Relaxed surfaces of MnV3Cl8 (P-3m1)

Miller indices refer to the conventional cell with roughly a = 7.2 Å, c = 5.8 Å. A slab's termination, or an adsorbate's site, needn't be the most stable one. Unless it was free, the lattice is the bulk crystal's, which may come from another functional.

A (0001) slab (32 Cl, 4 Mn and 12 V atoms), relaxed in r2SCAN+rVV10+U:
48
Lattice="7.1936 0 0 0 12.5528 0 0 0 23.1626" pbc="T T F"
Cl 1.846 1.048 7.284
Cl 5.39 1.034 7.269
Cl 3.576 4.135 7.275
Cl 7.169 4.165 7.289
Cl 1.793 7.31 7.269
Cl 5.442 7.325 7.284
Cl 3.572 10.442 7.289
Cl 7.173 10.411 7.275
V 1.771 3.123 8.679
V 5.368 3.099 8.671
V 0.029 6.249 8.675
Mn 3.629 6.249 8.673
V 1.771 9.375 8.671
V 5.368 9.4 8.679
Mn 0.032 12.526 8.673
V 3.626 12.526 8.675
Cl 3.573 2.057 10.054
Cl 7.174 2.085 10.069
Cl 1.794 5.189 10.075
Cl 5.44 5.175 10.061
Cl 7.169 8.334 10.054
Cl 3.577 8.361 10.069
Cl 1.843 11.452 10.061
Cl 5.391 11.465 10.075
Cl 1.843 1.02 13.101
Cl 5.391 1.006 13.087
Cl 3.577 4.11 13.093
Cl 7.169 4.138 13.109
Cl 1.794 7.283 13.087
Cl 5.44 7.296 13.101
Cl 3.573 10.414 13.109
Cl 7.174 10.386 13.093
V 1.771 3.096 14.492
V 5.368 3.072 14.484
V 0.029 6.222 14.488
Mn 3.629 6.222 14.489
V 1.771 9.348 14.484
V 5.368 9.372 14.492
Mn 0.032 12.499 14.489
V 3.626 12.498 14.488
Cl 3.572 2.03 15.873
Cl 7.173 2.06 15.887
Cl 5.442 5.147 15.879
Cl 1.793 5.161 15.894
Cl 3.576 8.336 15.887
Cl 7.169 8.306 15.873
Cl 1.846 11.423 15.879
Cl 5.39 11.437 15.894
